Relaxed crystal structures

Rb2InTe2 (P21/c), relaxed in r2SCAN+rVV10:
{"group": "P2_1/c", "cell": {"a": 10.301, "b": 10.198, "c": 8.344, "beta": 108.06}, "sites": [["Rb", "4e", 0.0913, 0.283, 0.0181], ["Rb", "4e", 0.2998, 0.6534, 0.7964], ["In", "4e", 0.3855, 0.0818, 0.9581], ["Te", "4e", 0.1301, 0.5375, 0.3331], ["Te", "4e", 0.4133, 0.1753, 0.3065]]}

ScInTe3 (Pnma), relaxed in r2SCAN+rVV10:
{"group": "Pnma", "cell": {"a": 10.59, "b": 4.252, "c": 14.67}, "sites": [["Sc", "4c", 0.1278, 0.25, 0.0942], ["In", "4c", 0.0162, 0.25, 0.7043], ["Te", "4c", 0.0686, 0.25, 0.8963], ["Te", "4c", 0.6855, 0.25, 0.9367], ["Te", "4c", 0.1554, 0.25, 0.2928]]}

K2In2Te3 (C2/m), relaxed in r2SCAN+rVV10:
{"group": "C2/m", "cell": {"a": 7.885, "b": 13.646, "c": 10.042, "beta": 105.11}, "sites": [["K", "2a", 0, 0, 0], ["K", "2d", 0, 0.5, 0.5], ["K", "4g", 0, 0.3356, 0], ["In", "8j", 0.0472, 0.1671, 0.6427], ["Te", "4i", 0.2511, 0, 0.7571], ["Te", "8j", 0.2462, 0.1672, 0.2408]]}

Sn2Te3 (C2/m), relaxed in r2SCAN+rVV10:
{"group": "C2/m", "cell": {"a": 7.405, "b": 12.818, "c": 8.709, "beta": 105.57}, "sites": [["Sn", "8j", 0.0554, 0.1681, 0.6688], ["Te", "4i", 0.2876, 0, 0.783], ["Te", "8j", 0.247, 0.155, 0.2027]]}

Rb2InTe2 (P21/c), relaxed in r2SCAN+rVV10:
{"group": "P2_1/c", "cell": {"a": 5.336, "b": 19.982, "c": 8.447, "beta": 101.9}, "sites": [["Rb", "4e", 0.3218, 0.0938, 0.463], ["Rb", "4e", 0.1425, 0.2071, 0.932], ["In", "4e", 0.7171, 0.0392, 0.0506], ["Te", "4e", 0.7308, 0.1636, 0.2077], ["Te", "4e", 0.0809, 0.9473, 0.2427]]}

Rb2InTe2 (P21/c), relaxed in r2SCAN+rVV10:
{"group": "P2_1/c", "cell": {"a": 5.795, "b": 17.167, "c": 9.378, "beta": 113.78}, "sites": [["Rb", "4e", 0.0989, 0.2223, 0.3996], ["Rb", "4e", 0.2419, 0.5706, 0.5342], ["In", "4e", 0.338, 0.5317, 0.062], ["Te", "4e", 0.1062, 0.0835, 0.6939], ["Te", "4e", 0.4509, 0.1415, 0.201]]}
